Relaxed structures: Pm-3m MgAu(110) on Pm-3m MgPd(110)

2 cells of MgAu(110) on 2 of MgPd(110), with [1-1-1] along [1-11]; the film is strained by −3.4% and −3.4% in the plane and +2.8% along its normal. The learned potential PET-MAD placed the film on the substrate, for up to three pairs of terminations. DFT then relaxed up to 6 Å on each side of the interface, with the rest of the substrate held and the rest of the film rigid, and the same atoms of each slab alone.

The interface (10 Au, 22 Mg and 12 Pd atoms), relaxed in r2SCAN+rVV10:
44
Lattice="3.1422 4.4437 0 -3.1422 4.4437 0 0 0 36" pbc="T T F"
Mg -0.001 2.223 6.519
Mg -0.001 6.667 6.519
Pd -1.571 4.445 6.748
Pd 1.571 4.445 6.748
Pd -1.571 2.221 8.81
Mg 0 4.442 8.845
Pd -1.571 6.665 8.81
Mg 0 8.886 8.845
Mg 0 2.222 11.029
Pd -1.571 4.444 11.029
Pd 1.571 4.444 11.029
Mg 0 6.666 11.029
Mg 0.001 4.437 13.241
Pd -1.57 6.659 13.238
Pd 1.571 6.659 13.238
Mg 0.001 8.881 13.241
Pd -1.57 4.43 15.441
Pd 1.572 4.43 15.441
Mg 0.001 2.208 15.458
Mg 0.001 6.651 15.457
Mg 0.002 4.42 17.64
Mg 0.002 8.864 17.64
Pd -1.569 6.641 17.688
Pd 1.573 6.641 17.688
Mg 0.003 2.182 19.944
Au -1.568 4.403 19.943
Au 1.573 4.404 19.943
Mg 0.002 6.627 19.944
Mg 0.003 4.398 22.303
Au -1.569 6.62 22.285
Au 1.574 6.619 22.285
Mg 0.003 8.841 22.302
Mg 0.003 2.176 24.649
Au -1.568 4.397 24.649
Au 1.574 4.397 24.649
Mg 0.003 6.619 24.649
Mg 0.002 4.401 26.977
Au -1.57 6.622 27.034
Au 1.572 6.622 27.034
Mg 0.002 8.845 26.977
Au -1.569 4.403 29.239
Au 1.573 4.403 29.239
Mg 0.001 2.183 29.5
Mg 0.001 6.626 29.5

The strained slab of Pm-3m MgAu(110) alone (10 Au and 10 Mg atoms), relaxed in r2SCAN+rVV10:
20
Lattice="3.1422 4.4437 0 -3.1422 4.4437 0 0 0 23.04" pbc="T T F"
Mg 0.006 2.118 6.704
Mg 0.006 6.646 6.704
Au -1.518 4.382 6.982
Au 1.529 4.382 6.983
Au -1.565 6.605 9.135
Au 1.578 6.605 9.135
Mg 0.006 8.827 9.214
Mg 0.006 4.384 9.254
Mg 0.007 2.164 11.523
Au -1.564 4.386 11.523
Au 1.578 4.386 11.523
Mg 0.007 6.608 11.523
Mg 0.005 4.389 13.851
Au -1.567 6.61 13.908
Au 1.576 6.61 13.908
Mg 0.005 8.833 13.851
Au -1.566 4.391 16.113
Au 1.577 4.391 16.113
Mg 0.005 2.171 16.374
Mg 0.005 6.615 16.374
